Relaxed surfaces of AgTeO3 (R3)

Miller indices refer to the conventional cell with roughly a = 5.5 Å, c = 17.0 Å. A slab's termination, or an adsorbate's site, needn't be the most stable one. Unless it was free, the lattice is the bulk crystal's, which may come from another functional.

A (10-14) slab (8 Ag, 24 O and 8 Te atoms), relaxed in r2SCAN with the first 17 atoms held:
40
Lattice="5.5619 0 0 0 8.3972 0 0 0 26.2159" pbc="T T F"
O 5.057 8.169 10.979
Te 0 1.691 11.188
O 0.712 3.463 11.26
Ag 0 5.662 11.458
Ag 2.781 7.52 11.745
Te 2.781 3.052 12.064
O 1.64 1.275 12.246
O 3.639 5.067 12.612
O 4.427 1.945 12.81
O 1.211 6.01 13.406
O 2.276 3.456 14.082
Te 2.781 5.375 14.291
O 3.493 7.147 14.364
Ag 2.781 0.949 14.561
Ag 0 2.806 14.848
Te 0 6.736 15.168
O 4.421 4.959 15.349
O 0.736 7.375 7.396
Te 2.478 6.386 8.041
O 1.968 4.588 8.219
O 3.894 0.267 8.255
Ag 2.825 2.386 8.32
Ag 5.38 4.1 8.97
Te 5.4 7.885 8.996
O 4.374 6.234 9.222
O 0.793 1.218 9.392
O 1.564 6.938 9.697
O 4.073 2.408 10.256
O 0.775 0.446 15.486
O 1.624 5.556 15.869
O 4.327 1.56 16.742
O 5.161 7.18 17.072
O 1.578 2.25 17.315
Te 0.528 0.565 17.402
Ag 0.35 4.216 17.483
Ag 2.937 5.991 17.965
O 2.079 8.115 17.988
O 3.827 3.857 18.288
Te 3.387 2.026 18.396
O 5.231 1.001 19.014

A (0001) slab (6 Ag, 18 O and 6 Te atoms), relaxed in r2SCAN with the first 12 atoms held:
30
Lattice="5.5619 0 0 -2.7809 4.8167 0 0 0 29.6528" pbc="T T F"
Ag 0 0 11.633
Ag 0 3.211 12.61
O 1.646 0.367 13.614
O 4.421 1.242 13.614
O 2.276 3.208 13.614
Te 2.781 1.606 14.69
Te 0 0 14.897
O 3.493 0.204 15.777
O 1.211 1.69 15.777
O 3.639 2.923 15.777
Ag 0 3.211 17.043
Ag 2.781 1.606 18.02
Ag 0 0 7.859
O -1.138 2.002 8.165
O 1.617 2.83 8.165
O -0.478 4.802 8.165
Te 0 3.211 9.271
Te 2.781 1.606 9.385
O 0.683 1.78 10.32
O -1.581 3.335 10.32
O 0.898 4.519 10.32
O 1.607 0.131 19.32
O 4.645 1.327 19.32
O 2.09 3.359 19.32
Te 0 0 20.317
Te 0 3.211 20.271
O 0.479 1.587 21.454
O -1.646 3.609 21.454
O 1.167 4.438 21.454
Ag 2.781 1.606 21.758
